Relaxed structures from a DFT study of the reaction N-H* + Si2Cl6 → N-Si(SiCl3)Cl2* + HCl (first ligand exchange; SiCl3 = trichlorosilyl) on β-Si3N4(0001) with 6.0 NH2 and 6.0 NH per nm²

They can include metastable forms and reference structures, such as a clean host or a free molecule. Learned potentials proposed many of the starting structures, and made any amorphous part.

A slab (Cl6H45N69Si47), relaxed in r2SCAN+rVV10 with the first 60 atoms held:
167
Lattice="13.1581 0 0 -6.5791 11.3953 0 0 0 27.5" pbc="T T F"
H 10.907 0.976 6
H 6.859 1.361 6
H 1.971 1.461 6
H 4.328 4.775 6
H 0.28 5.159 6
H 8.55 5.26 6
H -2.251 8.573 6
H 6.859 8.958 6
H 1.971 9.058 6
H 4.546 1.866 6.36
H -0.657 2.727 6.36
H 9.269 3.005 6.359
H -2.033 5.664 6.36
H 5.922 6.525 6.36
H 2.689 6.803 6.359
H 4.546 9.463 6.36
H -0.657 10.323 6.36
H -3.89 10.602 6.359
N 8.772 0 7.197
Si 10.487 0.212 7.197
Si 7.731 1.379 7.197
Si 1.52 2.207 7.197
N -0.203 2.392 7.197
N 4.609 2.426 7.197
N 8.752 2.779 7.197
N 2.193 3.798 7.197
Si 3.908 4.011 7.197
Si 1.152 5.177 7.197
Si 8.099 6.006 7.197
N -1.97 6.225 7.197
N 6.376 6.191 7.197
N 2.173 6.577 7.197
N -4.386 7.597 7.197
Si -2.672 7.809 7.197
Si 7.731 8.975 7.197
Si 1.52 9.804 7.197
N -0.203 9.989 7.197
N 4.609 10.023 7.197
N -4.406 10.375 7.197
N 4.386 0 8.649
N 10.985 1.02 8.649
N 1.97 1.372 8.649
N 6.783 1.406 8.649
Si 5.059 1.591 8.649
Si -1.152 2.42 8.649
Si 9.251 3.586 8.649
N -2.193 3.799 8.649
N 4.406 4.818 8.649
N 0.203 5.205 8.649
N 8.549 5.171 8.649
Si -1.52 5.389 8.649
Si 5.427 6.218 8.649
Si 2.672 7.384 8.649
N 4.386 7.597 8.649
N -2.173 8.617 8.649
N 1.97 8.969 8.649
N 6.782 9.003 8.649
Si 5.059 9.188 8.649
Si -1.152 10.017 8.649
Si -3.908 11.183 8.649
Si 10.495 0.201 10.106
Si 7.739 1.393 10.106
Si 1.503 2.212 10.101
N -0.223 2.392 10.096
N 4.623 2.418 10.091
N 8.766 2.789 10.095
N 2.191 3.802 10.125
Si 3.914 3.999 10.102
Si 1.157 5.19 10.104
Si 8.088 6.006 10.102
N -1.958 6.212 10.096
N 6.363 6.188 10.092
N 2.182 6.593 10.096
N -4.385 7.597 10.126
Si -2.666 7.795 10.102
Si 7.739 8.987 10.103
Si 1.502 9.804 10.097
N -0.219 9.988 10.092
N 4.611 10.006 10.1
N -4.403 10.392 10.091
N 2.192 11.389 10.141
Si 2.689 7.391 11.548
Si -1.193 10.02 11.534
Si -3.924 11.212 11.549
N 4.373 0.013 11.623
N 10.984 0.997 11.564
N 1.948 1.388 11.553
N 6.803 1.418 11.561
Si 5.081 1.59 11.551
Si -1.165 2.407 11.563
Si 9.251 3.603 11.557
N 4.41 4.8 11.554
N 0.225 5.245 11.566
N 8.531 5.172 11.555
Si -1.5 5.394 11.565
Si 5.424 6.197 11.554
N 4.396 7.594 11.636
N -2.168 8.603 11.553
N 1.931 8.958 11.574
N 6.799 9.017 11.558
Si 5.084 9.181 11.559
N -2.188 3.804 11.651
N -0.151 2.431 12.935
N 4.57 2.447 12.928
N 8.764 2.717 12.934
N 6.424 6.216 12.936
N -2.007 6.269 12.944
N 4.539 10.036 12.935
N -0.198 10.075 12.92
N -4.412 10.338 12.924
Si 10.484 0.225 13.04
Si 7.715 1.38 13.045
Si 1.543 2.217 13.024
Si 3.912 4.012 13.025
Si 1.154 5.162 13.03
Si 8.12 6.007 13.021
N 2.23 6.528 12.967
Si -2.686 7.84 13.027
Si 7.735 8.969 13.024
Si 1.481 9.861 12.967
N 2.203 3.808 13.169
N 8.771 7.595 13.163
N 2.188 11.382 13.222
H 3.059 6.34 13.546
H 4.187 1.817 13.631
H 9.504 2.695 13.635
H -0.499 3.092 13.628
H -2.424 5.639 13.63
H 6.067 6.874 13.626
H -3.674 10.313 13.627
H -0.524 10.778 13.585
H 4.432 9.431 13.745
H 1.919 7.809 14.04
N 10.928 1.133 14.423
N 6.726 1.315 14.435
N 2.108 1.396 14.429
N 4.342 4.903 14.417
N 0.166 5.117 14.43
N 8.687 5.182 14.424
N 1.559 8.726 14.443
N -2.314 8.755 14.431
N 6.779 8.918 14.445
H 11.905 1.352 14.549
H 0.55 8.561 14.516
H 1.785 0.456 14.603
H 6.068 2.051 14.634
H 8.366 4.241 14.597
H 5.295 5.168 14.604
H -0.545 5.817 14.572
H -1.419 9.153 14.659
H 6.184 9.684 14.716
H 10.499 0.828 15.286
H 7.088 0.875 15.269
H 2.116 1.948 15.275
H 3.787 4.822 15.255
H 0.626 4.876 15.297
H 8.696 5.728 15.274
H -2.802 8.489 15.275
H 7.188 8.48 15.256
Cl 3.979 7.966 15.74
Si 2.072 8.965 16.183
Cl 0.095 10.013 16.539
Cl 3.06 10.624 16.964
Cl -0.654 6.765 17.36
Cl 2.331 5.489 17.526
Si 1.314 7.283 17.652
Cl 1.531 7.973 19.556

A slab (Cl6H45N69Si47), relaxed in r2SCAN+rVV10 with the first 60 atoms held:
167
Lattice="13.1581 0 0 -6.5791 11.3953 0 0 0 27.5" pbc="T T F"
H 10.907 0.976 6
H 6.859 1.361 6
H 1.971 1.461 6
H 4.328 4.775 6
H 0.28 5.159 6
H 8.55 5.26 6
H -2.251 8.573 6
H 6.859 8.958 6
H 1.971 9.058 6
H 4.546 1.866 6.36
H -0.657 2.727 6.36
H 9.269 3.005 6.359
H -2.033 5.664 6.36
H 5.922 6.525 6.36
H 2.689 6.803 6.359
H 4.546 9.463 6.36
H -0.657 10.323 6.36
H -3.89 10.602 6.359
N 8.772 0 7.197
Si 10.487 0.212 7.197
Si 7.731 1.379 7.197
Si 1.52 2.207 7.197
N -0.203 2.392 7.197
N 4.609 2.426 7.197
N 8.752 2.779 7.197
N 2.193 3.798 7.197
Si 3.908 4.011 7.197
Si 1.152 5.177 7.197
Si 8.099 6.006 7.197
N -1.97 6.225 7.197
N 6.376 6.191 7.197
N 2.173 6.577 7.197
N -4.386 7.597 7.197
Si -2.672 7.809 7.197
Si 7.731 8.975 7.197
Si 1.52 9.804 7.197
N -0.203 9.989 7.197
N 4.609 10.023 7.197
N -4.406 10.375 7.197
N 4.386 0 8.649
N 10.985 1.02 8.649
N 1.97 1.372 8.649
N 6.783 1.406 8.649
Si 5.059 1.591 8.649
Si -1.152 2.42 8.649
Si 9.251 3.586 8.649
N -2.193 3.799 8.649
N 4.406 4.818 8.649
N 0.203 5.205 8.649
N 8.549 5.171 8.649
Si -1.52 5.389 8.649
Si 5.427 6.218 8.649
Si 2.672 7.384 8.649
N 4.386 7.597 8.649
N -2.173 8.617 8.649
N 1.97 8.969 8.649
N 6.782 9.003 8.649
Si 5.059 9.188 8.649
Si -1.152 10.017 8.649
Si -3.908 11.183 8.649
Si 10.494 0.201 10.105
Si 7.739 1.392 10.105
Si 1.502 2.212 10.1
N -0.224 2.391 10.097
N 4.623 2.419 10.091
N 8.765 2.789 10.094
N 2.191 3.803 10.125
Si 3.913 4 10.101
Si 1.157 5.19 10.104
Si 8.088 6.005 10.103
N -1.959 6.211 10.096
N 6.363 6.188 10.092
N 2.181 6.594 10.097
N -4.385 7.596 10.125
Si -2.665 7.795 10.102
Si 7.739 8.986 10.103
Si 1.502 9.803 10.099
N -0.219 9.987 10.093
N 4.612 10.007 10.098
N -4.403 10.391 10.09
N 2.192 11.389 10.143
Si 5.081 1.591 11.55
Si 2.689 7.392 11.549
Si -1.192 10.02 11.535
Si -3.922 11.213 11.546
N 4.374 0.014 11.621
N 10.978 0.997 11.564
N 1.949 1.389 11.552
N 6.803 1.418 11.561
Si -1.167 2.404 11.564
Si 9.25 3.601 11.558
N 4.409 4.802 11.554
N 0.223 5.242 11.565
N 8.53 5.171 11.556
Si -1.502 5.392 11.564
Si 5.424 6.2 11.554
N 4.396 7.596 11.636
N -2.167 8.602 11.553
N 1.93 8.959 11.578
N 6.801 9.016 11.558
Si 5.086 9.183 11.556
N -2.189 3.802 11.653
N -0.151 2.422 12.935
N 4.565 2.449 12.926
N 8.762 2.714 12.934
N 6.423 6.217 12.937
N -2.009 6.268 12.942
N 4.548 10.042 12.93
N -0.198 10.077 12.921
N -4.409 10.339 12.921
Si 10.484 0.222 13.042
Si 7.712 1.376 13.045
Si 1.541 2.214 13.023
Si 3.908 4.014 13.022
Si 1.149 5.161 13.03
Si 8.119 6.007 13.022
N 2.229 6.524 12.965
Si -2.686 7.839 13.026
Si 7.738 8.971 13.024
Si 1.479 9.855 12.977
N 2.2 3.807 13.171
N 8.771 7.595 13.163
N 2.187 11.38 13.235
H 3.056 6.339 13.549
H 4.174 1.817 13.624
H 9.503 2.702 13.634
H -0.51 3.059 13.644
H -2.42 5.637 13.631
H 6.066 6.877 13.627
H -3.675 10.322 13.627
H -0.523 10.784 13.584
H 4.44 9.439 13.741
H 1.908 7.797 14.034
N 10.933 1.115 14.428
N 6.706 1.312 14.423
N 2.111 1.395 14.428
N 4.335 4.91 14.417
N 0.157 5.121 14.431
N 8.683 5.18 14.424
N -2.309 8.747 14.433
N 1.55 8.713 14.443
H 0.542 8.543 14.518
N 6.794 8.932 14.451
H 1.78 0.461 14.616
H 11.906 1.298 14.616
H 6.047 2.052 14.604
H 8.355 4.241 14.597
H 5.29 5.169 14.602
H -0.533 5.848 14.552
H -1.421 9.162 14.657
H 6.197 9.694 14.726
H 7.078 0.905 15.27
H 10.401 0.981 15.274
H 2.135 1.955 15.268
H 3.8 4.779 15.262
H 0.653 4.957 15.297
H 8.694 5.725 15.275
H -2.811 8.505 15.274
H 7.196 8.483 15.26
Cl 4.035 8.09 15.666
Si 2.064 8.898 16.195
Cl 0.115 9.989 16.554
Cl 1.435 7.191 17.195
Cl 8.946 1.079 17.28
Si 3.001 10.541 17.63
Cl 5.051 10.67 17.633
Cl 2.419 10.037 19.519

A slab (Cl6H45N69Si47), relaxed in r2SCAN+rVV10 with the first 60 atoms held:
167
Lattice="13.1581 0 0 -6.5791 11.3953 0 0 0 27.5" pbc="T T F"
H 10.907 0.976 6
H 6.859 1.361 6
H 1.971 1.461 6
H 4.328 4.775 6
H 0.28 5.159 6
H 8.55 5.26 6
H -2.251 8.573 6
H 6.859 8.958 6
H 1.971 9.058 6
H 4.546 1.866 6.36
H -0.657 2.727 6.36
H 9.269 3.005 6.359
H -2.033 5.664 6.36
H 5.922 6.525 6.36
H 2.689 6.803 6.359
H 4.546 9.463 6.36
H -0.657 10.323 6.36
H -3.89 10.602 6.359
N 8.772 0 7.197
Si 10.487 0.212 7.197
Si 7.731 1.379 7.197
Si 1.52 2.207 7.197
N -0.203 2.392 7.197
N 4.609 2.426 7.197
N 8.752 2.779 7.197
N 2.193 3.798 7.197
Si 3.908 4.011 7.197
Si 1.152 5.177 7.197
Si 8.099 6.006 7.197
N -1.97 6.225 7.197
N 6.376 6.191 7.197
N 2.173 6.577 7.197
N -4.386 7.597 7.197
Si -2.672 7.809 7.197
Si 7.731 8.975 7.197
Si 1.52 9.804 7.197
N -0.203 9.989 7.197
N 4.609 10.023 7.197
N -4.406 10.375 7.197
N 4.386 0 8.649
N 10.985 1.02 8.649
N 1.97 1.372 8.649
N 6.783 1.406 8.649
Si 5.059 1.591 8.649
Si -1.152 2.42 8.649
Si 9.251 3.586 8.649
N -2.193 3.799 8.649
N 4.406 4.818 8.649
N 0.203 5.205 8.649
N 8.549 5.171 8.649
Si -1.52 5.389 8.649
Si 5.427 6.218 8.649
Si 2.672 7.384 8.649
N 4.386 7.597 8.649
N -2.173 8.617 8.649
N 1.97 8.969 8.649
N 6.782 9.003 8.649
Si 5.059 9.188 8.649
Si -1.152 10.017 8.649
Si -3.908 11.183 8.649
Si 10.488 0.207 10.102
Si 7.739 1.39 10.103
Si 1.505 2.205 10.1
N -0.218 2.399 10.093
N 4.617 2.414 10.097
N 8.762 2.79 10.092
N 2.189 3.798 10.124
Si 3.91 3.995 10.097
Si 1.153 5.179 10.098
Si 8.091 6.006 10.101
N -1.959 6.216 10.094
N 6.362 6.186 10.092
N 2.188 6.582 10.102
N -4.384 7.596 10.116
Si -2.665 7.802 10.101
Si 7.742 8.984 10.101
Si 1.502 9.806 10.106
N -0.219 9.982 10.104
N 4.609 10.008 10.101
N -4.398 10.389 10.093
N 2.191 11.39 10.123
N 10.968 1.026 11.543
N 1.964 1.38 11.548
N 4.384 4.819 11.55
N 8.531 5.172 11.549
Si 2.701 7.427 11.511
N -2.174 8.604 11.55
N 6.796 1.416 11.551
Si 5.082 1.579 11.557
Si -1.17 2.415 11.552
Si 9.245 3.6 11.559
N 0.212 5.234 11.556
Si -1.52 5.402 11.565
Si 5.428 6.2 11.552
N 1.947 8.963 11.575
N 6.801 8.999 11.552
Si 5.094 9.199 11.56
Si -1.158 9.997 11.577
Si -3.91 11.196 11.557
N -2.192 3.811 11.651
N 4.399 7.598 11.653
N -2.188 11.39 11.657
N -0.144 2.428 12.918
N 4.58 2.454 12.938
N 8.744 2.734 12.938
N 6.42 6.198 12.937
N -2 6.282 12.949
N 4.604 10.091 12.925
N -4.432 10.343 12.937
Si 10.481 0.255 13.027
Si 7.718 1.371 13.025
Si 1.544 2.198 13.016
Si 3.913 4.01 13.01
Si 1.091 5.085 13.023
Si 8.121 5.997 13.019
N 2.191 6.535 13.001
Si -2.7 7.846 13.022
Si 7.729 8.962 13.023
Si 1.536 9.825 13.048
N -0.156 9.985 12.974
N 8.776 0.009 13.143
N 2.204 3.801 13.143
N 8.758 7.588 13.134
H 3.051 6.253 13.525
H 4.187 1.825 13.638
H 9.484 2.704 13.64
H -2.39 5.651 13.649
H 6.068 6.865 13.621
H 1.828 7.295 13.635
H -3.674 10.282 13.622
H -0.528 3.007 13.661
H -0.514 10.643 13.669
H 4.817 9.636 13.804
H 3.138 8.898 14.231
N 10.914 1.157 14.419
N 6.725 1.275 14.42
N 2.115 1.409 14.43
N 4.277 4.988 14.376
N 0.151 5.093 14.44
N 8.689 5.193 14.427
N -2.375 8.821 14.395
N 2.127 8.873 14.388
N 6.776 8.885 14.454
H 1.836 0.455 14.603
H 11.9 1.301 14.582
H 6.061 2.016 14.588
H 8.382 4.253 14.625
H 5.234 5.237 14.573
H -0.479 5.87 14.585
H -1.417 8.957 14.681
H 6.335 9.692 14.869
H 3.754 4.826 15.224
H 7.143 8.305 15.195
H -2.914 8.56 15.211
H 10.481 0.798 15.264
H 7.218 1.048 15.275
H 2.105 1.958 15.277
H 0.68 4.94 15.29
H 8.754 5.747 15.268
Si 2.017 8.77 16.126
Cl -0.012 7.918 16.211
Cl 4.146 9.712 16.369
Cl 2.827 6.968 16.849
Cl 8.799 0.944 17.304
Si 1.344 10.485 17.609
Cl -0.666 10.937 17.568
Cl 1.819 9.878 19.498

A slab (Cl6H45N69Si47), relaxed in r2SCAN+rVV10 with the first 60 atoms held:
167
Lattice="13.1581 0 0 -6.5791 11.3953 0 0 0 27.5" pbc="T T F"
H 10.907 0.976 6
H 6.859 1.361 6
H 1.971 1.461 6
H 4.328 4.775 6
H 0.28 5.159 6
H 8.55 5.26 6
H -2.251 8.573 6
H 6.859 8.958 6
H 1.971 9.058 6
H 4.546 1.866 6.36
H -0.657 2.727 6.36
H 9.268 3.005 6.359
H -2.033 5.664 6.36
H 5.922 6.525 6.36
H 2.69 6.803 6.359
H 4.546 9.463 6.36
H -0.657 10.323 6.36
H -3.89 10.602 6.359
N 8.772 0 7.197
Si 10.487 0.212 7.197
Si 7.731 1.378 7.197
Si 1.52 2.207 7.197
N -0.203 2.392 7.197
N 4.609 2.426 7.197
N 8.752 2.779 7.197
N 2.193 3.798 7.197
Si 3.908 4.011 7.197
Si 1.152 5.177 7.197
Si 8.099 6.006 7.197
N -1.97 6.225 7.197
N 6.376 6.19 7.197
N 2.173 6.577 7.197
N -4.386 7.597 7.197
Si -2.672 7.809 7.197
Si 7.731 8.975 7.197
Si 1.52 9.804 7.197
N -0.203 9.989 7.197
N 4.609 10.023 7.197
N -4.406 10.375 7.197
N 4.386 0 8.649
N 10.985 1.02 8.649
N 1.97 1.372 8.649
N 6.782 1.406 8.649
Si 5.059 1.591 8.649
Si -1.152 2.42 8.649
Si 9.251 3.586 8.649
N -2.193 3.798 8.649
N 4.406 4.818 8.649
N 0.203 5.205 8.649
N 8.549 5.171 8.649
Si -1.52 5.39 8.649
Si 5.427 6.218 8.649
Si 2.672 7.384 8.649
N 4.386 7.597 8.649
N -2.173 8.617 8.649
N 1.97 8.969 8.649
N 6.782 9.003 8.649
Si 5.059 9.188 8.649
Si -1.152 10.017 8.649
Si -3.908 11.183 8.649
N 8.772 0 10.131
Si 10.493 0.2 10.102
Si 7.738 1.391 10.102
Si 1.505 2.208 10.102
N -0.219 2.392 10.095
N 4.616 2.413 10.094
N 8.759 2.793 10.095
N 2.193 3.799 10.132
Si 3.914 3.999 10.101
Si 1.159 5.189 10.103
Si 8.085 6.007 10.102
N -1.961 6.211 10.095
N 6.36 6.19 10.096
N 2.182 6.591 10.096
N -4.386 7.597 10.13
Si -2.665 7.797 10.102
Si 7.737 8.987 10.102
Si 1.506 9.805 10.102
N -0.219 9.988 10.094
N 4.617 10.01 10.096
N -4.4 10.389 10.094
N 10.989 1.004 11.555
N 1.951 1.376 11.556
N 6.794 1.42 11.555
Si 5.074 1.584 11.553
Si -1.164 2.409 11.556
Si 9.246 3.603 11.556
N -2.193 3.799 11.649
N 4.411 4.801 11.557
N 0.217 5.22 11.558
N 8.531 5.176 11.557
Si -1.503 5.386 11.557
Si 5.416 6.207 11.558
Si 2.668 7.401 11.558
N -2.168 8.598 11.556
N 1.952 8.973 11.557
N 6.795 9.017 11.557
Si 5.075 9.186 11.559
Si -1.165 10.004 11.555
Si -3.913 11.199 11.555
N -2.194 11.394 11.644
N 4.387 7.598 11.653
N -0.158 2.421 12.938
N 4.558 2.445 12.934
N 8.749 2.728 12.938
N 6.421 6.217 12.94
N -2.015 6.251 12.939
N 2.177 6.524 12.942
N -0.16 10.019 12.936
N 4.562 10.053 12.941
N -4.403 10.322 12.937
Si 10.474 0.231 13.018
Si 7.721 1.366 13.019
Si 1.536 2.208 13.02
Si 3.897 4.018 13.014
Si 1.146 5.161 13.022
Si 8.117 6.007 13.021
Si -2.68 7.823 13.02
Si 7.726 8.96 13.018
Si 1.534 9.81 13.017
N 8.769 0.003 13.179
N 2.193 3.798 13.184
N -4.385 7.596 13.182
H 4.142 1.812 13.616
H 9.506 2.682 13.62
H -0.498 3.097 13.621
H -2.431 5.618 13.622
H 2.93 6.485 13.628
H 6.083 6.895 13.623
H 4.149 9.423 13.628
H -3.647 10.279 13.619
H -0.501 10.695 13.619
N 10.906 1.144 14.421
N 6.721 1.292 14.428
N 2.095 1.376 14.428
N 4.356 4.899 14.432
N 0.146 5.092 14.43
N 8.676 5.178 14.43
N -2.242 8.726 14.428
N 6.726 8.891 14.423
N 2.085 8.987 14.435
H 5.345 5.08 14.544
H 1.783 0.424 14.561
H 11.886 1.344 14.562
H 6.053 2.037 14.565
H 8.366 4.227 14.569
H -0.52 5.838 14.566
H 1.771 8.034 14.564
H -1.262 8.929 14.565
H 6.059 9.637 14.559
H 10.468 0.824 15.273
H 7.218 1.078 15.281
H 2.029 1.91 15.284
H 3.955 4.527 15.282
H 0.642 4.879 15.285
H 8.62 5.717 15.283
H -2.677 8.406 15.282
H 7.215 8.675 15.281
H 1.961 9.525 15.282
Cl 4.312 7.271 16.516
Cl 5.12 10.429 17.224
Si 4.134 8.764 17.867
Cl 2.167 9.227 18.151
Cl 7.047 7.681 19.575
Si 5.074 8.084 19.883
Cl 4.134 6.403 20.538
Cl 4.892 9.554 21.276

A slab (Cl5H44N69Si47), relaxed in r2SCAN+rVV10 with the first 60 atoms held:
165
Lattice="13.1581 0 0 -6.5791 11.3953 0 0 0 27.5" pbc="T T F"
H 10.907 0.976 6
H 6.859 1.361 6
H 1.971 1.461 6
H 4.328 4.775 6
H 0.28 5.159 6
H 8.55 5.26 6
H -2.251 8.573 6
H 6.859 8.958 6
H 1.971 9.058 6
H 4.546 1.866 6.36
H -0.657 2.727 6.36
H 9.269 3.005 6.359
H -2.033 5.664 6.36
H 5.922 6.525 6.36
H 2.689 6.803 6.359
H 4.546 9.463 6.36
H -0.657 10.323 6.36
H -3.89 10.602 6.359
N 8.772 0 7.197
Si 10.487 0.212 7.197
Si 7.731 1.379 7.197
Si 1.52 2.207 7.197
N -0.203 2.392 7.197
N 4.609 2.426 7.197
N 8.752 2.779 7.197
N 2.193 3.798 7.197
Si 3.908 4.011 7.197
Si 1.152 5.177 7.197
Si 8.099 6.006 7.197
N -1.97 6.225 7.197
N 6.376 6.191 7.197
N 2.173 6.577 7.197
N -4.386 7.597 7.197
Si -2.672 7.809 7.197
Si 7.731 8.975 7.197
Si 1.52 9.804 7.197
N -0.203 9.989 7.197
N 4.609 10.023 7.197
N -4.406 10.375 7.197
N 4.386 0 8.649
N 10.985 1.02 8.649
N 1.97 1.372 8.649
N 6.783 1.406 8.649
Si 5.059 1.591 8.649
Si -1.152 2.42 8.649
Si 9.251 3.586 8.649
N -2.193 3.799 8.649
N 4.406 4.818 8.649
N 0.203 5.205 8.649
N 8.549 5.171 8.649
Si -1.52 5.389 8.649
Si 5.427 6.218 8.649
Si 2.672 7.384 8.649
N 4.386 7.597 8.649
N -2.173 8.617 8.649
N 1.97 8.969 8.649
N 6.782 9.003 8.649
Si 5.059 9.188 8.649
Si -1.152 10.017 8.649
Si -3.908 11.183 8.649
Si 10.492 0.201 10.105
Si 7.739 1.39 10.102
Si 1.504 2.208 10.102
N -0.221 2.389 10.096
N 4.618 2.415 10.092
N 8.763 2.79 10.093
N 2.191 3.799 10.129
Si 3.913 3.998 10.099
Si 1.158 5.189 10.102
Si 8.087 6.006 10.102
N -1.961 6.211 10.094
N 6.361 6.19 10.093
N 2.182 6.592 10.097
N -4.385 7.597 10.129
Si -2.664 7.797 10.102
Si 7.739 8.987 10.101
Si 1.504 9.802 10.106
N -0.219 9.987 10.095
N 4.614 10.008 10.097
N -4.4 10.39 10.093
N 2.192 11.391 10.138
N 4.383 0.004 11.639
N 10.983 0.999 11.563
N 1.95 1.379 11.556
N 6.797 1.422 11.553
Si 5.077 1.587 11.552
Si -1.165 2.404 11.56
Si 9.249 3.6 11.554
N -2.19 3.798 11.648
N 4.407 4.804 11.551
N 0.217 5.228 11.556
N 8.533 5.173 11.553
Si -1.505 5.387 11.557
Si 5.42 6.204 11.554
Si 2.673 7.398 11.555
N -2.167 8.6 11.554
N 1.939 8.967 11.575
N 6.797 9.015 11.554
Si 5.08 9.184 11.555
Si -1.171 10.01 11.552
Si -3.915 11.203 11.554
N 4.389 7.597 11.651
N -0.157 2.415 12.939
N 4.556 2.452 12.928
N 8.76 2.72 12.932
N 6.427 6.218 12.933
N -2.017 6.255 12.936
N -0.171 10.04 12.936
N 4.559 10.053 12.933
N -4.405 10.327 12.934
Si 10.472 0.23 13.034
Si 7.715 1.372 13.025
Si 1.537 2.208 13.022
Si 3.898 4.021 13.012
Si 1.137 5.153 13.022
Si 8.122 6.006 13.018
N 2.195 6.516 12.955
Si -2.68 7.828 13.021
Si 7.731 8.961 13.016
Si 1.513 9.825 13.024
N 2.193 3.801 13.179
N -4.383 7.596 13.176
N 2.185 11.394 13.21
H 4.152 1.82 13.618
H 9.506 2.687 13.625
H -0.504 3.081 13.629
H -2.429 5.623 13.622
H 3.009 6.358 13.559
H 6.085 6.893 13.616
H -3.652 10.288 13.621
H -0.521 10.712 13.62
H 4.3 9.423 13.684
H 1.855 7.861 14.131
N 10.91 1.121 14.442
N 6.696 1.331 14.406
N 2.104 1.385 14.43
N 4.338 4.943 14.402
N 0.132 5.089 14.416
N 8.682 5.176 14.424
N -2.248 8.737 14.422
N 1.91 8.857 14.429
N 6.738 8.893 14.424
H 6.039 2.086 14.533
H 5.315 5.151 14.548
H 1.793 0.437 14.582
H 11.887 1.32 14.598
H 8.368 4.228 14.574
H -0.544 5.825 14.556
H -1.269 8.927 14.582
H 6.127 9.67 14.622
H 10.448 0.831 15.293
H 7.138 1.057 15.269
H 2.068 1.928 15.281
H 3.876 4.685 15.262
H 0.607 4.857 15.277
H 8.654 5.714 15.278
H -2.698 8.433 15.275
H 7.21 8.587 15.263
Si 2.202 9.076 16.055
Cl 4.201 9.193 16.57
Cl 1.357 10.783 16.843
Cl -0.627 7.127 17.23
Cl 2.315 5.601 17.283
Si 1.382 7.42 17.493
Cl 1.691 8.028 19.414

A slab (Cl5H44N69Si47), relaxed in r2SCAN+rVV10 with the first 60 atoms held:
165
Lattice="13.1581 0 0 -6.5791 11.3953 0 0 0 27.5" pbc="T T F"
H 10.907 0.976 6
H 6.859 1.361 6
H 1.971 1.461 6
H 4.328 4.775 6
H 0.28 5.159 6
H 8.55 5.26 6
H -2.251 8.573 6
H 6.859 8.958 6
H 1.971 9.058 6
H 4.546 1.866 6.36
H -0.657 2.727 6.36
H 9.269 3.005 6.359
H -2.033 5.664 6.36
H 5.922 6.525 6.36
H 2.689 6.803 6.359
H 4.546 9.463 6.36
H -0.657 10.323 6.36
H -3.89 10.602 6.359
N 8.772 0 7.197
Si 10.487 0.212 7.197
Si 7.731 1.379 7.197
Si 1.52 2.207 7.197
N -0.203 2.392 7.197
N 4.609 2.426 7.197
N 8.752 2.779 7.197
N 2.193 3.798 7.197
Si 3.908 4.011 7.197
Si 1.152 5.177 7.197
Si 8.099 6.006 7.197
N -1.97 6.225 7.197
N 6.376 6.191 7.197
N 2.173 6.577 7.197
N -4.386 7.597 7.197
Si -2.672 7.809 7.197
Si 7.731 8.975 7.197
Si 1.52 9.804 7.197
N -0.203 9.989 7.197
N 4.609 10.023 7.197
N -4.406 10.375 7.197
N 4.386 0 8.649
N 10.985 1.02 8.649
N 1.97 1.372 8.649
N 6.783 1.406 8.649
Si 5.059 1.591 8.649
Si -1.152 2.42 8.649
Si 9.251 3.586 8.649
N -2.193 3.799 8.649
N 4.406 4.818 8.649
N 0.203 5.205 8.649
N 8.549 5.171 8.649
Si -1.52 5.389 8.649
Si 5.427 6.218 8.649
Si 2.672 7.384 8.649
N 4.386 7.597 8.649
N -2.173 8.617 8.649
N 1.97 8.969 8.649
N 6.782 9.003 8.649
Si 5.059 9.188 8.649
Si -1.152 10.017 8.649
Si -3.908 11.183 8.649
Si 10.492 0.201 10.102
Si 7.738 1.39 10.104
Si 1.505 2.209 10.101
N -0.22 2.393 10.094
N 4.619 2.414 10.095
N 8.762 2.79 10.094
N 2.192 3.801 10.128
Si 3.913 3.998 10.101
Si 1.157 5.189 10.102
Si 8.086 6.006 10.102
N -1.962 6.212 10.093
N 6.361 6.19 10.093
N 2.181 6.592 10.096
N -4.386 7.597 10.128
Si -2.665 7.797 10.1
Si 7.739 8.988 10.1
Si 1.505 9.802 10.106
N -0.218 9.986 10.096
N 4.612 10.008 10.095
N -4.399 10.39 10.093
N 2.192 11.392 10.136
N 4.385 0.002 11.642
N 10.991 1 11.556
N 1.954 1.38 11.554
N 6.797 1.42 11.559
Si 5.078 1.586 11.556
Si -1.164 2.409 11.556
Si 9.246 3.602 11.557
N -2.193 3.8 11.647
N 4.41 4.801 11.554
N 0.216 5.233 11.558
N 8.527 5.173 11.556
Si -1.507 5.389 11.558
Si 5.418 6.203 11.554
Si 2.674 7.397 11.553
N 4.388 7.596 11.648
N -2.169 8.601 11.552
N 1.943 8.966 11.574
N 6.793 9.018 11.552
Si 5.077 9.183 11.554
Si -1.169 10.007 11.555
Si -3.913 11.203 11.553
N -0.151 2.433 12.931
N 4.567 2.449 12.938
N 8.756 2.723 12.938
N 6.419 6.219 12.938
N -2.026 6.257 12.935
N -0.167 10.033 12.94
N 4.555 10.049 12.933
N -4.406 10.328 12.931
Si 10.479 0.233 13.025
Si 7.72 1.368 13.03
Si 1.541 2.213 13.019
Si 3.903 4.018 13.017
Si 1.141 5.159 13.022
Si 8.113 6.007 13.02
N 2.202 6.52 12.956
Si -2.694 7.829 13.014
Si 7.724 8.967 13.013
Si 1.521 9.827 13.021
N 8.773 0 13.193
N 2.197 3.804 13.177
N 8.762 7.598 13.17
H 4.154 1.818 13.625
H 9.509 2.684 13.625
H -0.493 3.106 13.616
H -2.442 5.625 13.619
H 3.019 6.353 13.554
H 6.077 6.894 13.621
H -3.651 10.276 13.615
H -0.513 10.711 13.62
H 4.247 9.418 13.665
H 1.894 7.876 14.128
N 10.938 1.143 14.41
N 6.727 1.287 14.436
N 2.104 1.386 14.424
N 4.332 4.939 14.41
N 0.133 5.106 14.417
N 8.676 5.181 14.426
N -2.278 8.75 14.407
N 1.955 8.872 14.432
N 6.734 8.911 14.426
H 11.917 1.365 14.516
H -0.545 5.847 14.53
H 1.802 0.433 14.566
H 6.057 2.026 14.591
H 8.367 4.232 14.575
H 5.305 5.159 14.561
H -1.304 8.957 14.564
H 6.118 9.69 14.606
H 10.527 0.832 15.277
H 7.214 1.037 15.286
H 2.06 1.921 15.28
H 3.87 4.675 15.269
H 0.622 4.927 15.282
H 8.643 5.719 15.281
H -2.713 8.439 15.264
H 7.233 8.65 15.266
Si 1.826 9.05 16.089
Cl 4.999 7.423 16.828
Cl 2.462 10.895 16.754
Cl -0.071 8.843 16.893
Cl 2.257 5.626 17.31
Si 3.041 7.527 17.388
Cl 2.951 8.129 19.334
